Relaxed crystal structures

Sr3Hf2O7 (Ccce), relaxed in r2SCAN+rVV10:
{"group": "Ccce", "origin": 2, "cell": {"a": 5.706, "b": 21.254, "c": 5.706}, "sites": [["Sr", "4a", 0, 0.25, 0.25], ["Sr", "8f", 0, 0.0614, 0.25], ["Hf", "8f", 0, 0.6517, 0.25], ["O", "4b", 0, 0.25, 0.75], ["O", "8f", 0, 0.5536, 0.25], ["O", "16i", 0.198, 0.1532, 0.052]]}

Ba3Sn2O7 (I4/mmm), relaxed in r2SCAN+rVV10:
{"group": "I4/mmm", "cell": {"a": 4.133, "c": 21.491}, "sites": [["Ba", "2a", 0, 0, 0], ["Ba", "4e", 0, 0, 0.1854], ["Sn", "4e", 0, 0, 0.4038], ["O", "2b", 0, 0, 0.5], ["O", "4e", 0, 0, 0.308], ["O", "8g", 0, 0.5, 0.0952]]}

Li2Ti3O7 (P21/m), relaxed in r2SCAN+rVV10:
{"group": "P2_1/m", "cell": {"a": 7.469, "b": 3.728, "c": 9.326, "beta": 97.48}, "sites": [["Li", "2e", 0.0747, 0.25, 0.0952], ["Li", "2e", 0.8962, 0.25, 0.6748], ["Ti", "2e", 0.2319, 0.25, 0.8409], ["Ti", "2e", 0.3333, 0.25, 0.5318], ["Ti", "2e", 0.449, 0.25, 0.2209], ["O", "2e", 0.0055, 0.25, 0.8759], ["O", "2e", 0.1427, 0.25, 0.6276], ["O", "2e", 0.2424, 0.25, 0.335], ["O", "2e", 0.3222, 0.25, 0.0497], ["O", "2e", 0.4919, 0.25, 0.7422], ["O", "2e", 0.596, 0.25, 0.4521], ["O", "2e", 0.6992, 0.25, 0.1652]]}

Ba3Zr2O7 (I4/mmm), relaxed in r2SCAN+rVV10:
{"group": "I4/mmm", "cell": {"a": 4.19, "c": 21.778}, "sites": [["Ba", "2a", 0, 0, 0], ["Ba", "4e", 0, 0, 0.1861], ["Zr", "4e", 0, 0, 0.4027], ["O", "2b", 0, 0, 0.5], ["O", "4e", 0, 0, 0.3066], ["O", "8g", 0, 0.5, 0.0962]]}
